Relaxed structures from a DFT study of Cl2 adsorbed on α-cristobalite SiO2(101) with 4.9 Si-CH3 per nm²

They can include metastable forms and reference structures, such as a clean host or a free molecule. Learned potentials proposed many of the starting structures, and made any amorphous part.

A slab (C8Cl2H32O56Si32), relaxed in r2SCAN+rVV10 with the first 40 atoms held:
130
Lattice="12.8567 0 0 -2.0524 12.6918 0 0 0 26" pbc="T T F"
H 7.08 2.814 5
H 3.353 5.987 5
H -0.375 9.16 5
H 8.755 12.333 5
H 1.73 0.184 5.474
H 10.859 3.357 5.474
H 7.132 6.53 5.474
H 3.405 9.703 5.474
O 5.86 1.102 6.332
O 2.133 4.275 6.332
O 11.262 7.448 6.332
O 7.535 10.621 6.332
Si 6.589 2.542 6.355
Si 2.862 5.715 6.355
Si -0.866 8.888 6.355
Si 8.264 12.061 6.355
Si 2.254 0.294 6.843
O 9.267 0.518 6.773
Si 11.383 3.467 6.843
O 5.539 3.691 6.773
Si 7.656 6.64 6.843
O 1.812 6.864 6.773
Si 3.929 9.813 6.843
O 10.941 10.037 6.773
O 0 2.816 6.898
O 9.129 5.989 6.898
O 5.402 9.162 6.898
O 1.675 12.335 6.898
Si 5.232 0.017 7.345
O 2.383 1.84 7.29
Si 1.505 3.19 7.345
O 11.512 5.013 7.29
Si 10.634 6.363 7.345
O 7.785 8.186 7.29
Si 6.907 9.536 7.345
O 4.058 11.358 7.29
O 7.806 2.577 7.414
O 4.078 5.75 7.414
O 0.351 8.923 7.414
O 9.48 12.096 7.414
Si 9.104 1.719 7.845
Si 5.375 4.893 7.839
Si 1.648 8.066 7.841
Si 10.777 11.239 7.84
O 10.408 2.672 7.865
O 6.68 5.845 7.865
O 2.954 9.018 7.865
O -0.774 12.191 7.865
O 5.272 0.633 8.841
O 1.551 3.811 8.84
O 10.673 6.986 8.839
O 6.958 10.147 8.842
O 8.907 1.125 9.334
O 5.156 4.289 9.315
O 1.433 7.468 9.321
O 10.56 10.637 9.318
Si 4.735 0.364 10.338
O 0.255 2.102 10.33
Si 1.01 3.529 10.335
O 9.389 5.279 10.342
Si 10.14 6.708 10.337
Si 6.42 9.886 10.339
O 5.649 8.47 10.377
O 1.937 11.626 10.369
O 5.397 11.069 10.738
Si 9.544 1.289 10.809
O 3.705 1.529 10.764
O 7.269 3.765 10.813
Si 5.808 4.45 10.782
O -0.024 4.689 10.771
O 3.546 6.935 10.819
Si 2.082 7.616 10.79
O 9.105 7.867 10.78
O -0.178 10.106 10.811
Si -1.641 10.789 10.784
O 11.003 0.608 10.882
O 9.679 2.839 11.246
O 5.969 6.004 11.201
O 2.237 9.167 11.229
O -1.484 12.341 11.212
Si 8.752 4.173 11.343
Si 5.033 7.325 11.347
Si 1.307 10.496 11.347
O 5.951 0.403 11.408
Si 12.516 0.989 11.35
O 2.214 3.55 11.42
O 11.352 6.732 11.41
O 7.628 9.916 11.416
O 4.833 3.711 11.833
O 1.112 6.863 11.836
O 10.249 10.041 11.835
Si 5.205 12.237 11.846
O 8.558 0.532 11.857
Si 3.546 2.724 11.855
Si -0.186 5.89 11.856
Si 8.948 9.072 11.86
C 12.538 1.6 13.087
C 8.641 4.807 13.069
H 7.934 5.639 13.088
C 4.955 7.863 13.11
C 1.212 11.064 13.1
H 11.778 2.373 13.215
H 0.375 11.756 13.214
H 4.087 8.507 13.263
H 0.645 2.034 13.353
H 5.84 8.418 13.424
H 2.116 11.576 13.431
H 9.594 5.168 13.456
C 5 11.551 13.54
C 3.418 2.087 13.578
C -0.356 5.271 13.582
C 8.783 8.468 13.591
H 4.234 10.776 13.555
H 2.664 1.309 13.69
H 8.269 4.033 13.742
H 11.681 4.563 13.7
H 7.942 7.789 13.727
H 12.315 0.796 13.791
H 4.846 6.995 13.764
H 1.036 10.215 13.764
H 4.382 1.665 13.874
H 0.566 4.769 13.885
H 9.693 7.939 13.885
H 5.936 11.103 13.883
Cl 9.271 1.399 14.304
H 3.183 2.896 14.273
H -0.524 6.104 14.268
H 8.653 9.313 14.272
H 4.718 12.325 14.256
Cl 9.983 2.262 15.969

A slab (C8Cl2H32O56Si32), relaxed in r2SCAN+rVV10 with the first 40 atoms held:
130
Lattice="12.8567 0 0 -2.0524 12.6918 0 0 0 26" pbc="T T F"
H 7.08 2.814 5
H 3.353 5.987 5
H -0.375 9.16 5
H 8.755 12.333 5
H 1.73 0.184 5.474
H 10.859 3.357 5.474
H 7.132 6.53 5.474
H 3.405 9.703 5.474
O 5.86 1.102 6.332
O 2.133 4.275 6.332
O 11.262 7.448 6.332
O 7.535 10.621 6.332
Si 6.589 2.542 6.355
Si 2.862 5.715 6.355
Si -0.866 8.888 6.355
Si 8.264 12.061 6.355
Si 2.254 0.294 6.843
O 9.267 0.518 6.773
Si 11.383 3.467 6.843
O 5.539 3.691 6.773
Si 7.656 6.64 6.843
O 1.812 6.864 6.773
Si 3.929 9.813 6.843
O 10.941 10.037 6.773
O 0 2.816 6.898
O 9.129 5.989 6.898
O 5.402 9.162 6.898
O 1.675 12.335 6.898
Si 5.232 0.017 7.345
O 2.383 1.84 7.29
Si 1.505 3.19 7.345
O 11.512 5.013 7.29
Si 10.634 6.363 7.345
O 7.785 8.186 7.29
Si 6.907 9.536 7.345
O 4.058 11.358 7.29
O 7.806 2.577 7.414
O 4.078 5.75 7.414
O 0.351 8.923 7.414
O 9.48 12.096 7.414
Si 9.103 1.718 7.847
Si 5.375 4.893 7.841
Si 1.648 8.066 7.842
Si 10.777 11.239 7.841
O 10.407 2.672 7.866
O 6.681 5.845 7.865
O 2.953 9.019 7.865
O -0.773 12.19 7.865
O 5.266 0.635 8.838
O 1.555 3.835 8.829
O 10.671 6.972 8.843
O 6.956 10.153 8.839
O 8.908 1.122 9.338
O 5.16 4.292 9.321
O 1.435 7.475 9.325
O 10.555 10.649 9.323
Si 4.756 0.367 10.343
O 0.29 2.091 10.285
Si 1.02 3.531 10.32
Si 10.144 6.701 10.344
Si 6.423 9.873 10.335
O 9.397 5.27 10.38
O 5.675 8.446 10.36
O 1.976 11.621 10.402
O 5.379 11.034 10.748
Si 9.556 1.265 10.811
O 3.714 1.518 10.776
O 7.272 3.761 10.821
Si 5.81 4.443 10.79
O -0.03 4.668 10.781
O 3.553 6.944 10.816
Si 2.085 7.614 10.796
O 9.113 7.867 10.769
O -0.173 10.12 10.792
Si -1.641 10.794 10.787
O 11.032 0.621 10.861
O 5.967 5.993 11.225
O -1.48 12.342 11.232
Si 12.541 1.008 11.334
O 9.669 2.811 11.269
Si 5.042 7.325 11.345
O 2.225 9.161 11.254
O 6 0.436 11.379
O 2.229 3.56 11.399
Si 8.754 4.152 11.364
O 11.365 6.734 11.406
O 7.635 9.913 11.408
Si 1.303 10.497 11.36
O 4.841 3.696 11.841
O 1.125 6.84 11.834
O 10.257 10.033 11.838
Si 5.216 12.223 11.84
O 8.612 0.458 11.86
Si 3.544 2.721 11.856
Si -0.183 5.881 11.856
Si 8.953 9.067 11.855
C -0.258 1.701 13.046
H 0.545 2.432 13.144
C 8.66 4.729 13.114
C 4.962 7.892 13.098
C 1.159 11.066 13.111
H 7.82 5.415 13.232
H 4.172 8.637 13.21
H 0.273 11.697 13.214
H 11.66 2.206 13.282
H 9.564 5.249 13.435
H 5.895 8.34 13.44
H 2.017 11.647 13.448
C 4.927 11.555 13.531
C 3.369 2.09 13.576
C -0.369 5.284 13.588
H 7.995 7.659 13.638
C 8.776 8.415 13.567
H 4.016 10.957 13.55
H 2.575 1.349 13.669
H 11.695 4.543 13.694
H -0.098 0.925 13.795
H 8.498 3.881 13.783
H 4.726 7.051 13.754
H 1.039 10.211 13.781
H 5.75 10.913 13.846
H 4.306 1.625 13.89
H 0.563 4.83 13.929
H 9.716 7.955 13.881
Cl 8.194 12.243 13.982
H 3.155 2.908 14.268
H -0.593 6.123 14.251
H 8.546 9.216 14.271
H 4.826 12.357 14.265
Cl 9.412 11.743 15.49

A slab (C8Cl2H32O56Si32), relaxed in r2SCAN+rVV10 with the first 40 atoms held:
130
Lattice="12.8567 0 0 -2.0524 12.6918 0 0 0 26" pbc="T T F"
H 7.08 2.814 5
H 3.353 5.987 5
H -0.375 9.16 5
H 8.755 12.333 5
H 1.73 0.184 5.474
H 10.859 3.357 5.474
H 7.132 6.53 5.474
H 3.405 9.703 5.474
O 5.86 1.102 6.332
O 2.133 4.275 6.332
O 11.262 7.448 6.332
O 7.535 10.621 6.332
Si 6.589 2.542 6.355
Si 2.862 5.715 6.355
Si -0.866 8.888 6.355
Si 8.264 12.061 6.355
Si 2.254 0.294 6.843
O 9.267 0.518 6.773
Si 11.383 3.467 6.843
O 5.539 3.691 6.773
Si 7.656 6.64 6.843
O 1.812 6.864 6.773
Si 3.929 9.813 6.843
O 10.941 10.037 6.773
O 0 2.816 6.898
O 9.129 5.989 6.898
O 5.402 9.162 6.898
O 1.675 12.335 6.898
Si 5.232 0.017 7.345
O 2.383 1.84 7.29
Si 1.505 3.19 7.345
O 11.512 5.013 7.29
Si 10.634 6.363 7.345
O 7.785 8.186 7.29
Si 6.907 9.536 7.345
O 4.058 11.358 7.29
O 7.806 2.577 7.414
O 4.078 5.75 7.414
O 0.351 8.923 7.414
O 9.48 12.096 7.414
Si 9.104 1.718 7.847
Si 5.375 4.893 7.841
Si 1.649 8.066 7.842
Si 10.777 11.239 7.841
O 10.407 2.673 7.866
O 6.681 5.845 7.865
O 2.954 9.019 7.865
O -0.773 12.19 7.865
O 5.267 0.634 8.839
O 1.556 3.834 8.83
O 10.672 6.971 8.843
O 6.955 10.153 8.839
O 8.908 1.122 9.337
O 5.16 4.292 9.32
O 1.437 7.475 9.325
O 10.556 10.649 9.323
Si 4.754 0.368 10.344
O 0.287 2.094 10.285
Si 1.019 3.534 10.32
Si 10.142 6.703 10.343
Si 6.42 9.875 10.334
O 9.392 5.274 10.383
O 5.669 8.449 10.358
O 1.969 11.625 10.403
O 5.378 11.037 10.748
Si 9.556 1.267 10.81
O 3.714 1.523 10.774
O 7.271 3.761 10.822
Si 5.809 4.444 10.79
O -0.029 4.674 10.779
O 3.551 6.944 10.822
Si 2.084 7.617 10.797
O 9.113 7.872 10.763
O -0.175 10.119 10.797
Si -1.642 10.796 10.789
O 11.031 0.621 10.862
O 5.968 5.995 11.221
O -1.48 12.345 11.23
Si 12.54 1.01 11.334
O 9.671 2.813 11.265
Si 5.042 7.326 11.346
O 2.225 9.164 11.252
O 5.997 0.435 11.382
O 2.226 3.561 11.4
Si 8.752 4.152 11.365
O 11.362 6.736 11.407
O 7.631 9.912 11.409
Si 1.302 10.499 11.361
O 4.839 3.7 11.842
O 1.121 6.846 11.836
O 10.252 10.039 11.839
Si 5.215 12.226 11.841
O 8.611 0.461 11.86
Si 3.543 2.724 11.855
Si -0.185 5.884 11.856
Si 8.95 9.068 11.854
C -0.257 1.7 13.048
H 0.538 2.441 13.143
C 8.658 4.72 13.117
C 4.969 7.893 13.099
C 1.159 11.066 13.114
H 7.813 5.4 13.241
H 4.182 8.639 13.215
H 0.274 11.698 13.217
H 11.656 2.193 13.29
H 9.558 5.244 13.441
H 5.905 8.337 13.438
H 2.018 11.645 13.451
C 4.933 11.559 13.533
C 3.368 2.091 13.575
C -0.372 5.281 13.585
H 8.009 7.633 13.62
C 8.774 8.407 13.562
H 4.02 10.963 13.558
H 2.572 1.353 13.668
H 11.693 4.539 13.686
H -0.084 0.924 13.793
H 8.502 3.867 13.781
H 4.734 7.051 13.755
H 1.038 10.211 13.782
H 5.756 10.915 13.845
H 4.304 1.622 13.887
H 0.56 4.828 13.927
H 9.72 7.966 13.883
Cl 8.222 12.208 13.973
H 3.158 2.908 14.268
H -0.6 6.117 14.251
H 8.518 9.198 14.269
H 4.837 12.363 14.266
Cl 9.474 11.701 15.45

A slab (C8Cl2H32O56Si32), relaxed in r2SCAN+rVV10 with the first 40 atoms held:
130
Lattice="12.8567 0 0 -2.0524 12.6918 0 0 0 26" pbc="T T F"
H 7.08 2.814 5
H 3.353 5.987 5
H -0.375 9.16 5
H 8.755 12.333 5
H 1.73 0.184 5.474
H 10.859 3.357 5.474
H 7.132 6.53 5.474
H 3.405 9.703 5.474
O 5.86 1.102 6.332
O 2.133 4.275 6.332
O 11.262 7.448 6.332
O 7.535 10.621 6.332
Si 6.589 2.542 6.355
Si 2.862 5.715 6.355
Si -0.866 8.888 6.355
Si 8.264 12.061 6.355
Si 2.254 0.294 6.843
O 9.267 0.518 6.773
Si 11.383 3.467 6.843
O 5.539 3.691 6.773
Si 7.656 6.64 6.843
O 1.812 6.864 6.773
Si 3.929 9.813 6.843
O 10.941 10.037 6.773
O 0 2.816 6.898
O 9.129 5.989 6.898
O 5.402 9.162 6.898
O 1.675 12.335 6.898
Si 5.232 0.017 7.345
O 2.383 1.84 7.29
Si 1.505 3.19 7.345
O 11.512 5.013 7.29
Si 10.634 6.363 7.345
O 7.785 8.186 7.29
Si 6.907 9.536 7.345
O 4.058 11.358 7.29
O 7.806 2.577 7.414
O 4.078 5.75 7.414
O 0.351 8.923 7.414
O 9.48 12.096 7.414
Si 9.103 1.719 7.843
Si 5.375 4.892 7.838
Si 1.648 8.066 7.841
Si 10.777 11.238 7.842
O 10.408 2.673 7.865
O 6.678 5.848 7.867
O 2.955 9.017 7.865
O -0.774 12.191 7.864
O 5.277 0.634 8.841
O 1.549 3.806 8.841
O 10.672 6.983 8.841
O 6.952 10.154 8.838
O 8.892 1.124 9.324
O 5.161 4.286 9.316
O 1.445 7.464 9.322
O 10.562 10.639 9.321
Si 4.749 0.365 10.342
Si 1.02 3.533 10.342
Si 10.147 6.708 10.343
Si 6.435 9.902 10.343
O 0.27 2.105 10.368
O 9.399 5.278 10.36
O 5.685 8.463 10.367
O 1.946 11.631 10.368
O 11.008 0.592 10.818
Si 9.545 1.272 10.794
O 3.717 1.53 10.767
O 7.286 3.759 10.811
Si 5.82 4.425 10.78
O -0.014 4.696 10.77
O 3.557 6.952 10.819
Si 2.082 7.631 10.795
O 9.108 7.863 10.783
O -0.168 10.112 10.802
Si -1.634 10.786 10.787
O 5.392 11.054 10.759
O 9.7 2.823 11.231
O 5.975 5.99 11.191
O 2.245 9.178 11.217
O -1.486 12.338 11.222
Si 12.497 0.976 11.348
Si 8.773 4.153 11.346
Si 5.055 7.305 11.277
Si 1.314 10.505 11.349
O 5.964 0.401 11.412
O 2.236 3.571 11.411
O 11.365 6.739 11.41
O 7.653 9.931 11.401
O 8.577 0.523 11.844
O 4.852 3.696 11.839
O 1.125 6.866 11.838
O 10.266 10.027 11.84
Si 3.551 2.723 11.858
Si -0.175 5.894 11.857
Si 8.956 9.071 11.863
Si 5.224 12.242 11.859
C 12.413 1.545 13.101
C 8.677 4.739 13.091
C 1.207 11.064 13.099
H 11.584 2.245 13.219
H 7.893 5.494 13.185
Cl 5.024 7.916 13.235
H 0.429 11.824 13.194
H 0.467 2.05 13.426
H 9.61 5.184 13.437
H 2.141 11.484 13.475
C 3.385 2.093 13.579
C -0.34 5.264 13.577
C 8.754 8.464 13.587
H 4.284 10.815 13.64
C 5.059 11.578 13.565
H 2.57 1.379 13.686
H 11.719 4.529 13.679
H 7.869 7.839 13.699
H 0.939 10.223 13.742
H 12.236 0.698 13.767
H 8.426 3.91 13.758
H 4.309 1.593 13.877
H 0.595 4.79 13.882
H 9.63 7.886 13.889
H 6.008 11.119 13.853
H 3.212 2.918 14.273
H -0.537 6.085 14.27
H 8.66 9.311 14.271
H 4.834 12.372 14.281
H 5.311 9.649 15.832
Cl 2.963 9.584 16.055
H 4.73 8.049 16.366
C 4.63 9.122 16.494
H 4.801 9.405 17.528

A slab (C8Cl2H32O56Si32), relaxed in r2SCAN+rVV10 with the first 40 atoms held:
130
Lattice="12.8567 0 0 -2.0524 12.6918 0 0 0 26" pbc="T T F"
H 7.08 2.814 5
H 3.353 5.987 5
H -0.375 9.16 5
H 8.755 12.333 5
H 1.73 0.184 5.474
H 10.859 3.357 5.474
H 7.132 6.53 5.474
H 3.405 9.703 5.474
O 5.86 1.102 6.332
O 2.133 4.275 6.332
O 11.262 7.448 6.332
O 7.535 10.621 6.332
Si 6.589 2.542 6.355
Si 2.862 5.715 6.355
Si -0.866 8.888 6.355
Si 8.264 12.061 6.355
Si 2.254 0.294 6.843
O 9.267 0.518 6.773
Si 11.383 3.467 6.843
O 5.539 3.691 6.773
Si 7.656 6.64 6.843
O 1.812 6.864 6.773
Si 3.929 9.813 6.843
O 10.941 10.037 6.773
O 0 2.816 6.898
O 9.129 5.989 6.898
O 5.402 9.162 6.898
O 1.675 12.335 6.898
Si 5.232 0.017 7.345
O 2.383 1.84 7.29
Si 1.505 3.19 7.345
O 11.512 5.013 7.29
Si 10.634 6.363 7.345
O 7.785 8.186 7.29
Si 6.907 9.536 7.345
O 4.058 11.358 7.29
O 7.806 2.577 7.414
O 4.078 5.75 7.414
O 0.351 8.923 7.414
O 9.48 12.096 7.414
Si 9.103 1.719 7.838
Si 5.376 4.893 7.84
Si 1.648 8.065 7.842
Si 10.778 11.238 7.843
O 10.406 2.675 7.868
O 6.683 5.844 7.865
O 2.953 9.018 7.864
O -0.774 12.191 7.864
O 5.275 0.633 8.841
O 1.546 3.816 8.839
O 10.671 6.977 8.841
O 6.954 10.156 8.838
O 8.89 1.116 9.318
O 5.174 4.29 9.321
O 1.437 7.465 9.321
O 10.566 10.642 9.324
Si 4.747 0.36 10.341
O 0.272 2.098 10.332
Si 1.015 3.531 10.337
Si 10.161 6.728 10.35
Si 6.427 9.886 10.34
O 9.41 5.289 10.385
O 5.674 8.46 10.365
O 1.95 11.623 10.373
O 11.015 0.59 10.818
Si 9.549 1.25 10.783
O 3.714 1.524 10.767
O 7.28 3.776 10.829
Si 5.807 4.458 10.795
O -0.026 4.681 10.784
O 3.563 6.94 10.808
Si 2.095 7.611 10.789
O 9.118 7.878 10.773
O -0.172 10.11 10.814
Si -1.637 10.789 10.794
O 5.391 11.051 10.76
O 9.695 2.813 11.21
O 5.976 6.005 11.216
O 2.24 9.162 11.227
O -1.48 12.341 11.227
Si 12.509 0.984 11.338
Si 8.777 4.131 11.291
Si 5.046 7.334 11.348
O 5.967 0.405 11.405
O 2.228 3.558 11.41
O 11.386 6.757 11.399
O 7.641 9.925 11.407
Si 1.315 10.493 11.351
O 8.578 0.519 11.841
O 4.845 3.699 11.837
O 1.141 6.844 11.838
O 10.255 10.039 11.845
Si 3.549 2.72 11.855
Si -0.173 5.892 11.863
Si 8.95 9.074 11.867
Si 5.221 12.238 11.856
C 12.435 1.603 13.069
H 11.695 2.404 13.132
C 4.958 7.895 13.101
C 1.226 11.06 13.104
H 4.114 8.575 13.229
H 0.393 11.755 13.223
Cl 8.742 4.731 13.255
H 0.532 2.01 13.407
H 5.86 8.416 13.424
H 2.134 11.566 13.433
C 3.394 2.087 13.576
C -0.377 5.291 13.588
H 7.982 7.668 13.641
C 8.758 8.431 13.578
H 4.248 10.851 13.642
C 5.034 11.602 13.569
H 2.612 1.335 13.678
H 11.582 4.684 13.706
H 12.136 0.809 13.755
H 4.805 7.04 13.763
H 1.049 10.211 13.769
H 4.339 1.631 13.88
H 0.488 4.696 13.888
H 9.695 7.975 13.906
H 5.969 11.149 13.906
H 9.118 1.426 14.028
H 3.179 2.903 14.27
H -0.455 6.14 14.271
H 8.514 9.24 14.27
H 4.794 12.412 14.262
C 9.408 1.509 15.071
H 10.171 2.269 15.201
Cl 8.042 12.629 15.585
H 8.547 1.723 15.698
